Relaxed surfaces of Bi3AsSe3 (P21/m)

Miller indices refer to the conventional cell with roughly a = 8.7 Å, b = 4.2 Å, c = 12.1 Å, beta = 93.3°. A slab's termination, or an adsorbate's site, needn't be the most stable one. Unless it was free, the lattice is the bulk crystal's, which may come from another functional.

A (001) slab (2 As, 6 Bi and 6 Se atoms), relaxed in r2SCAN+rVV10:
14
Lattice="4.1773 0 0 0 8.4307 0 0 0 23.4696" pbc="T T F"
Se 1.044 1.422 7.324
Se 1.044 5.673 7.257
Bi 3.133 7.712 7.296
Bi 1.044 1.496 9.968
Bi 1.044 5.704 9.982
As 3.133 7.697 10.092
Se 3.133 3.445 10.329
Se 1.044 5.752 13.14
As 1.044 1.5 13.378
Bi 3.133 3.492 13.487
Bi 3.133 7.701 13.501
Se 3.133 7.775 16.145
Bi 1.044 1.485 16.173
Se 3.133 3.524 16.213

A (100) slab (4 As, 12 Bi and 12 Se atoms), relaxed in r2SCAN+rVV10:
28
Lattice="4.1773 0 0 0 11.8415 0 0 0 29.5722" pbc="T T F"
Se 1.044 10.086 7.112
Se 1.044 4.167 7.45
Bi 1.044 7.334 7.393
Bi 3.133 10.268 9.109
Bi 3.133 4.093 9.262
As 3.133 7.3 9.256
Se 3.133 1.377 9.866
Se 1.044 10.197 11.213
As 1.044 4.294 11.719
Bi 1.044 7.518 11.66
Bi 1.044 1.416 11.984
Se 3.133 7.517 13.506
Bi 3.133 4.289 13.616
Se 3.133 1.58 14.001
Se 1.044 10.807 15.571
Bi 1.044 8.098 15.956
Se 1.044 4.87 16.066
Bi 3.133 10.971 17.588
Bi 3.133 4.869 17.912
As 3.133 8.093 17.853
Se 3.133 2.19 18.359
Se 1.044 11.01 19.707
As 1.044 5.087 20.316
Bi 1.044 8.294 20.311
Bi 1.044 2.119 20.463
Se 3.133 8.22 22.123
Bi 3.133 5.053 22.179
Se 3.133 2.301 22.46

A (110) slab (6 As, 18 Bi and 18 Se atoms), relaxed in r2SCAN+rVV10 with the first 14 atoms held:
42
Lattice="9.4088 0 0 -0.6864 11.8216 0 0 0 24.8642" pbc="T T F"
Se 2.919 4.483 10.971
Bi 2.817 7.661 11.012
Se 2.866 10.402 11.116
Se 0.162 1.517 11.851
Bi 0.255 4.268 11.977
As 0.131 7.426 12.006
Bi 0.129 10.37 12.09
Bi 6.739 1.344 12.775
As 6.737 4.288 12.858
Bi 6.613 7.446 12.887
Se 6.706 10.197 13.013
Se 4.001 1.312 13.749
Bi 4.051 4.053 13.852
Se 3.949 7.231 13.893
Se 4.936 4.314 7.335
Bi 4.778 7.854 7.434
Se 4.803 10.475 7.448
Se 1.932 1.619 8.088
Bi 2.385 4.271 8.277
As 2.12 7.605 8.274
Bi 2.205 10.49 8.46
Bi 8.803 1.525 9.208
Se 8.666 10.299 9.2
As 8.718 4.396 9.343
Bi 8.631 7.582 9.369
Bi 5.961 4.163 9.859
Se 5.82 7.41 9.936
Se 5.853 1.429 10.11
Se 1.015 10.285 14.754
Se 1.048 4.304 14.928
Bi 0.907 7.55 15.005
Bi 7.645 4.132 15.495
As 7.559 7.318 15.521
Se 7.61 1.415 15.664
Bi 7.474 10.189 15.657
Bi 4.663 1.224 16.404
As 4.748 4.109 16.591
Bi 4.483 7.443 16.587
Se 4.936 10.095 16.776
Se 2.065 1.239 17.416
Bi 2.09 3.86 17.43
Se 1.932 7.4 17.529

A (21-2) slab (12 As, 36 Bi and 36 Se atoms), relaxed in r2SCAN+rVV10:
84
Lattice="11.8691 0 0 5.4442 12.99 0 0 0 29.5277" pbc="T T F"
As 8.616 4.44 7.201
Se 2.648 4.742 7.275
Bi 11.809 4.345 7.433
Bi 5.801 4.356 7.463
Se 5.794 11.323 7.653
Se 11.702 11.364 7.719
Bi 8.935 11.452 7.858
Se 11.555 1.848 8.21
Se 5.644 1.902 8.403
Bi 8.71 1.927 8.519
As 8.787 8.757 8.701
Bi 5.777 8.93 8.735
Bi 11.717 8.921 8.691
Se 14.72 8.531 8.859
Bi 8.733 5.634 9.657
Se 11.548 5.741 9.739
Bi 2.805 5.627 9.829
As 5.64 5.663 9.921
Bi 5.79 12.554 10.322
Se 14.737 12.341 10.358
Se 8.772 12.463 10.354
Se 8.673 3.138 10.968
Bi 5.543 3.059 11.143
Se 2.716 3.117 11.176
Bi 14.677 9.738 11.31
Bi 8.722 9.768 11.303
Se 11.758 9.578 11.353
As 5.794 9.814 11.372
Se 8.656 7.026 12.637
Bi 11.761 6.763 12.823
Bi 5.811 6.899 12.762
As 14.633 6.929 12.759
Se 6.304 0.59 12.981
Se 0.323 0.658 13.015
Bi 9.244 0.672 12.954
Se 5.751 4.345 13.742
Bi 2.7 4.215 13.821
Se 11.716 4.237 13.889
As 14.702 11.071 14.226
Bi 5.683 11.197 14.182
Bi 11.618 11.153 14.202
Se 8.776 10.964 14.266
Bi 8.798 7.954 15.346
Bi 14.732 7.999 15.325
As 11.648 8.081 15.301
Se 5.705 8.187 15.261
Se 9.19 1.925 15.639
Bi 6.337 1.946 15.707
Se 3.286 1.817 15.786
Se 8.713 5.503 16.512
Se 2.732 5.571 16.547
Bi 11.661 5.489 16.574
Bi 14.588 12.389 16.705
As 11.716 12.222 16.768
Bi 8.67 12.253 16.765
Se 5.824 12.126 16.891
As 8.686 9.337 18.156
Bi 5.759 9.384 18.224
Bi 11.673 9.414 18.217
Se 14.591 9.574 18.174
Se 6.321 3.045 18.352
Bi 3.493 3.103 18.385
Se 12.233 3.024 18.56
Bi 8.691 6.598 19.206
Se 5.709 6.689 19.174
Se 11.613 6.811 19.169
As 3.397 0.499 19.606
Bi 6.231 0.534 19.699
Se 9.357 0.421 19.789
Bi 0.304 0.527 19.871
Se 11.629 10.621 20.669
Bi 8.703 10.222 20.793
Bi 14.633 10.231 20.836
As 5.694 10.394 20.826
Bi 12.195 4.234 21.009
Se 3.392 4.259 21.125
Se 9.351 4.313 21.318
Bi 5.545 7.699 21.669
Se 14.648 7.788 21.809
Se 8.686 7.829 21.875
Bi 3.236 1.806 22.065
Bi 9.096 1.817 22.095
Se 6.388 1.419 22.253
As 12.29 1.722 22.327

A (100) slab (8 As, 24 Bi and 24 Se atoms), relaxed in r2SCAN+rVV10:
56
Lattice="4.1773 0 0 0 35.9766 0 0 0 29.4053" pbc="T T F"
Se 1.044 6.143 7.753
Se 3.133 2.622 8.226
Bi 1.044 9.311 8.706
Bi 3.133 5.132 9.244
Bi 1.044 1.377 9.877
Se 1.044 11.726 10.001
As 3.133 8.445 10.304
Se 1.044 33.196 10.631
Bi 1.044 30.436 11.009
Se 1.044 27.249 11.244
As 1.044 3.673 11.383
Se 1.044 21.135 11.604
Se 3.133 0.425 11.765
Bi 3.133 10.816 11.835
Bi 1.044 18.426 12.012
Bi 1.044 7.068 12.248
Se 1.044 15.116 12.247
Bi 3.133 33.462 12.616
As 3.133 30.505 12.854
Bi 3.133 27.25 13.043
Bi 3.133 2.876 13.066
Se 1.044 9.434 13.487
Bi 3.133 21.389 13.61
Se 3.133 6.003 13.747
Se 3.133 24.545 13.674
As 3.133 18.484 13.866
Bi 3.133 15.152 14.047
Se 3.133 12.49 14.655
Se 1.044 33.563 14.751
Bi 1.044 30.9 15.358
As 1.044 27.569 15.539
Se 1.044 4.073 15.659
Se 1.044 21.508 15.731
Bi 1.044 24.663 15.795
Se 3.133 0.642 15.919
Bi 1.044 7.2 16.34
Bi 1.044 18.803 16.362
As 1.044 15.548 16.552
Bi 1.044 12.591 16.79
Bi 3.133 3.008 17.157
Se 3.133 30.936 17.158
Bi 3.133 27.627 17.393
Se 1.044 9.651 17.64
Bi 1.044 35.237 17.57
Se 3.133 24.917 17.801
As 3.133 6.403 18.022
Se 3.133 18.804 18.161
Bi 3.133 15.616 18.396
Se 3.133 12.856 18.774
As 1.044 1.631 19.102
Se 3.133 34.326 19.404
Bi 3.133 8.699 19.528
Bi 1.044 4.945 20.162
Bi 3.133 0.765 20.699
Se 1.044 7.454 21.18
Se 3.133 3.933 21.653

A (101) slab (4 As, 12 Bi and 12 Se atoms), relaxed in r2SCAN+rVV10:
28
Lattice="4.1773 0 0 0 14.9737 0 0 0 31.4837" pbc="T T F"
Se 1.044 6.548 7.101
Bi 3.133 7.764 8.731
Bi 1.044 4.4 8.821
As 3.133 5.473 10.358
Se 1.044 8.948 10.458
Se 1.044 1.883 10.66
Bi 3.133 2.734 12.272
Bi 1.044 7.006 12.312
Se 3.133 7.964 13.889
Se 1.044 11.821 13.98
Se 3.133 0.73 14.112
As 1.044 4.295 14.152
Bi 3.133 13.005 15.6
Bi 1.044 9.702 15.715
Bi 3.133 5.272 15.769
Bi 1.044 1.969 15.883
As 3.133 10.679 17.332
Se 1.044 14.243 17.372
Se 3.133 3.153 17.503
Se 1.044 7.01 17.594
Bi 3.133 7.968 19.171
Bi 1.044 12.24 19.212
Se 3.133 13.091 20.824
Se 3.133 6.026 21.026
As 1.044 9.501 21.126
Bi 3.133 10.574 22.663
Bi 1.044 7.209 22.753
Se 3.133 8.426 24.383

A (100) slab (6 As, 18 Bi and 18 Se atoms), relaxed in r2SCAN+rVV10:
42
Lattice="4.1773 0 0 0 24.6196 0 0 0 29.3428" pbc="T T F"
Se 1.044 5.163 7.707
Se 3.133 1.66 8.336
Bi 1.044 8.354 8.497
Bi 3.133 4.209 9.243
Se 1.044 10.847 9.668
Bi 1.044 0.487 10.049
As 3.133 7.563 10.13
Se 1.044 20.971 11.18
As 1.044 2.851 11.443
Bi 3.133 10.019 11.528
Bi 1.044 18.218 11.484
Se 1.044 14.963 11.694
Se 3.133 24.205 11.971
Bi 1.044 6.319 12.166
Bi 3.133 2.078 13.138
Bi 3.133 21.219 13.17
Se 1.044 8.755 13.281
As 3.133 18.31 13.323
Bi 3.133 14.888 13.492
Se 3.133 5.31 13.69
Se 3.133 12.213 14.006
Se 1.044 21.173 15.337
Se 1.044 3.456 15.653
Bi 1.044 18.498 15.85
As 1.044 15.076 16.019
Se 3.133 0.011 16.062
Bi 1.044 6.688 16.205
Bi 1.044 12.167 16.173
Bi 3.133 2.447 17.177
Se 1.044 9.181 17.372
Se 3.133 18.423 17.649
Bi 1.044 23.367 17.815
As 3.133 5.916 17.9
Bi 3.133 15.168 17.859
Se 3.133 12.415 18.163
As 1.044 1.203 19.213
Bi 3.133 8.279 19.294
Se 3.133 22.539 19.675
Bi 1.044 4.557 20.099
Bi 3.133 0.412 20.846
Se 1.044 7.106 21.006
Se 3.133 3.604 21.636

A (211) slab (8 As, 24 Bi and 24 Se atoms), relaxed in r2SCAN+rVV10 with the first 20 atoms held:
56
Lattice="11.8691 0 0 2.3963 12.3259 0 0 0 25.1049" pbc="T T F"
Se 11.564 10.343 10.928
Se 5.58 10.501 10.924
Bi 2.675 10.481 10.982
Se 5.745 0.981 11.336
Bi 8.65 1.001 11.279
Se 11.63 1.139 11.332
As 8.648 3.825 12.114
Se 2.682 3.969 12.124
Bi 5.784 3.599 12.154
Bi 11.704 3.758 12.186
Bi 8.55 6.88 12.919
Se 5.703 6.668 12.981
As 11.605 6.812 12.99
Bi 2.601 7.039 12.951
Se 8.624 9.499 13.773
Bi 11.603 9.637 13.826
Se 2.64 9.657 13.769
Bi 5.71 0.157 14.123
Se 2.804 0.137 14.181
Se 8.689 0.295 14.176
Se 11.637 8.141 7.218
As 5.661 8.514 7.302
Bi 8.501 8.813 7.337
Bi 2.517 8.649 7.398
Se 2.614 11.205 8.043
Se 8.533 11.286 8.117
Bi 5.735 11.193 8.295
Se 8.719 1.804 8.534
Se 2.665 1.985 8.484
Bi 11.732 1.909 8.705
Bi 8.734 4.377 9.386
Bi 2.826 4.463 9.447
Se 5.625 4.714 9.541
As 11.598 4.633 9.578
Se 8.677 7.618 9.791
Bi 11.513 7.737 9.857
Bi 5.578 7.771 9.925
As 2.697 7.734 9.984
As 5.688 2.904 15.12
Bi 2.806 2.867 15.179
Bi 8.741 2.901 15.248
Se 11.576 3.019 15.314
As 8.656 6.005 15.527
Se 2.759 5.924 15.564
Bi 5.559 6.175 15.658
Bi 11.52 6.261 15.719
Bi 8.521 8.729 16.399
Se 5.72 8.653 16.621
Se 11.535 8.834 16.571
Bi 5.045 11.771 16.81
Se 14.117 11.678 16.988
Se 8.167 11.758 17.062
Bi 5.868 1.988 17.707
Bi 11.753 1.825 17.768
As 2.724 2.124 17.803
Se 8.616 2.497 17.887

A (21-1) slab (8 As, 24 Bi and 24 Se atoms), relaxed in r2SCAN+rVV10 with the first 20 atoms held:
56
Lattice="11.8691 0 0 -3.4845 12.0635 0 0 0 25.5684" pbc="T T F"
Bi 8.65 1.624 10.791
Se -0.239 1.77 10.773
Se 5.745 1.633 10.851
Se -0.301 11.028 11.811
Se 5.684 10.891 11.889
Bi 8.663 11.037 11.871
Bi -0.34 8.334 12.325
Bi 5.609 8.179 12.371
Se 2.763 8.021 12.526
As 8.665 8.153 12.466
Se -0.259 5.237 13.043
As 5.708 5.105 13.102
Bi 2.844 4.924 13.244
Bi 8.764 5.079 13.197
Bi 5.71 2.221 13.697
Se 8.689 2.367 13.679
Se 2.804 2.23 13.758
Se -3.241 11.625 14.717
Se 2.743 11.488 14.796
Bi 5.723 11.634 14.778
As -0.239 3.921 7.253
Se 5.669 4.056 7.344
Bi 2.965 3.697 7.428
Bi 8.815 3.665 7.451
Se 2.703 1.087 7.719
Se 8.702 1.06 7.915
Bi -0.151 1.203 8.107
Se 8.674 10.276 8.985
Se 2.658 10.443 9.117
Bi -0.098 10.535 9.136
As -0.207 7.621 9.645
Se 5.721 7.434 9.732
Bi 8.546 7.691 9.743
Bi 2.645 7.887 9.751
Bi -0.137 4.633 9.884
Bi 5.805 4.325 10.038
Se 2.689 4.52 9.98
As 8.65 4.44 10.098
As 5.723 8.818 15.47
Bi 8.568 8.933 15.53
Se -0.185 8.738 15.588
Bi 2.641 8.625 15.685
Bi -0.141 5.371 15.817
Bi 5.827 5.567 15.825
Se 8.652 5.824 15.837
As 2.711 5.637 15.924
Bi 2.602 2.723 16.433
Se -0.154 2.815 16.452
Se 5.699 2.982 16.583
Bi 2.655 12.055 17.461
Se 9.155 0.134 17.653
Se 3.285 0.107 17.849
Bi -0.461 9.561 18.141
Bi 5.558 9.593 18.118
Se 8.704 9.202 18.225
As 2.743 9.337 18.315

A (310) slab (10 As, 30 Bi and 30 Se atoms), relaxed in r2SCAN+rVV10 with the first 26 atoms held:
70
Lattice="11.8415 0 0 0.5454 15.0939 0 0 0 25.8429" pbc="T T F"
Bi 4.792 11.891 10.907
As 7.952 11.854 10.962
Bi 10.891 11.75 11.118
Bi 8.03 9.021 11.435
Se 4.851 9.072 11.359
Se 10.763 8.892 11.628
Se 1.624 6.202 11.887
Bi 4.357 6.073 12.08
Se 7.535 6.022 12.156
Bi 1.496 3.344 12.397
As 4.435 3.24 12.553
Bi 7.595 3.203 12.607
Se 10.336 3.045 12.842
Se 1.505 0.423 13.001
Bi 4.246 0.265 13.235
As 7.406 0.229 13.29
Bi 10.345 0.124 13.446
Se 4.851 12.541 13.687
Bi 8.03 12.489 13.763
Se 10.763 12.36 13.956
Se 1.624 9.671 14.215
Bi 4.357 9.541 14.408
Se 7.535 9.49 14.484
Bi 1.496 6.812 14.725
As 4.435 6.708 14.881
Bi 7.595 6.671 14.936
Se 2.18 14.391 7.295
Bi 4.886 14.18 7.527
Se 8.114 14.231 7.514
Bi 2.085 11.458 8.03
As 4.979 11.477 8.079
Se 2.08 8.66 8.238
Bi 8.145 11.556 8.194
Se 10.868 11.185 8.254
Bi 4.674 8.34 8.719
As 8.028 8.391 8.714
Bi 10.861 8.149 9.001
Se 4.71 5.658 9.23
Bi 8.035 5.669 9.372
Se 10.661 5.439 9.509
Se 1.619 2.75 9.557
Bi 4.411 2.66 9.822
Se 7.497 2.561 9.85
Bi 1.486 0 10.05
Bi 8.135 14.918 10.136
As 4.974 14.897 10.232
Se 10.879 14.655 10.555
Se 1.992 12.003 10.694
Se 10.395 6.559 15.149
Se 1.508 3.907 15.288
As 7.413 3.666 15.611
Bi 4.252 3.644 15.707
Bi 10.356 3.468 15.793
Bi 7.431 0.809 16.021
Se 4.345 0.908 15.992
Se 10.222 0.719 16.286
Se 1.726 13.123 16.334
Bi 4.352 12.893 16.471
Se 7.677 12.904 16.613
Bi 1.526 10.413 16.842
As 4.359 10.171 17.129
Bi 7.712 10.222 17.124
Bi 4.241 7.006 17.649
Se 1.519 7.377 17.589
Se 10.307 9.902 17.605
As 7.408 7.086 17.764
Bi 10.301 7.104 17.813
Se 4.273 4.331 18.329
Bi 7.501 4.382 18.315
Se 10.207 4.171 18.547

A (011) slab (6 As, 18 Bi and 18 Se atoms), relaxed in r2SCAN+rVV10:
42
Lattice="8.4307 0 0 -0.766 12.5333 0 0 0 27.309" pbc="T T F"
Se 4.921 3.548 7.467
Bi 6.932 10.318 7.6
Se 7.895 0.339 8.131
Bi 4.821 6.026 8.351
Se 4.967 9.328 9.135
As 0.66 9.43 9.171
Bi 6.835 2.926 9.343
As 6.956 5.795 10.131
Se 2.797 5.944 10.248
Bi 0.56 12.063 10.298
Bi 7.045 8.631 10.988
Se 5.003 2.336 11.22
Se 0.742 2.469 11.339
Bi 2.675 8.949 11.313
Se 6.978 11.433 12.011
Bi 4.948 5.16 12.081
Bi 0.744 5.011 12.211
Se 2.689 11.511 12.203
Se 4.915 7.95 13.114
Bi 7.07 1.712 13.173
As 0.655 8.067 13.154
Bi 0.595 10.822 14.136
As 7.01 4.467 14.155
Se 2.75 4.584 14.195
Se 4.976 1.022 15.106
Bi 6.92 7.522 15.098
Bi 2.717 7.373 15.228
Se 0.687 1.1 15.298
Bi 4.99 3.584 15.996
Se 6.922 10.064 15.97
Se 2.662 10.197 16.089
Bi 0.62 3.902 16.321
Bi 7.105 0.47 17.011
Se 4.868 6.59 17.061
As 0.709 6.738 17.178
Bi 0.829 9.608 17.966
As 7.004 3.103 18.138
Se 2.697 3.205 18.174
Bi 2.844 6.507 18.958
Se -0.231 12.194 19.178
Bi 0.733 2.215 19.709
Se 2.744 8.985 19.842

A (30-2) slab (8 As, 24 Bi and 24 Se atoms), relaxed in r2SCAN+rVV10 with the first 30 atoms held:
56
Lattice="4.1773 0 0 0 38.3248 0 0 0 29.1123" pbc="T T F"
Se 3.133 38.313 11.78
Se 1.044 35.133 12.134
Bi 1.044 6.35 12.362
Se 1.044 15.836 12.429
Bi 1.044 25.241 12.511
Bi 3.133 2.546 12.771
As 3.133 31.639 12.88
Se 3.133 12.342 13.201
Se 1.044 8.937 13.311
As 1.044 27.964 13.633
Bi 1.044 18.733 13.742
Bi 3.133 34.362 14.001
Se 3.133 5.442 14.084
Bi 3.133 14.928 14.151
Se 3.133 24.47 14.379
Se 1.044 21.29 14.733
Se 1.044 1.994 15.028
Bi 1.044 30.832 14.961
Bi 1.044 11.398 15.111
Bi 3.133 27.028 15.37
As 3.133 17.796 15.479
Se 3.133 36.824 15.801
Se 1.044 33.419 15.911
As 1.044 14.121 16.233
Bi 1.044 4.89 16.341
Bi 3.133 20.519 16.601
Se 3.133 29.924 16.683
Bi 3.133 1.085 16.75
Se 3.133 10.627 16.979
Se 1.044 7.447 17.332
Se 1.044 5.235 7.178
Se 3.133 1.665 7.98
Bi 1.044 8.013 8.511
Bi 3.133 4.248 8.733
Se 1.044 10.634 9.534
Se 1.044 29.651 9.721
Bi 1.044 0.842 9.908
As 3.133 7.21 10.194
Se 3.133 26.085 10.605
As 1.044 3.416 11.05
Bi 1.044 32.52 11.208
Bi 3.133 28.71 11.262
Bi 3.133 9.895 11.36
Bi 1.044 35.865 17.753
Bi 3.133 13.24 17.905
Bi 1.044 17.05 17.85
As 3.133 4.019 18.063
Se 1.044 19.675 18.507
As 1.044 0.226 18.919
Bi 3.133 6.594 19.205
Se 3.133 16.109 19.391
Se 3.133 35.127 19.578
Bi 1.044 3.188 20.379
Bi 3.133 37.748 20.601
Se 1.044 5.771 21.132
Se 3.133 2.201 21.935
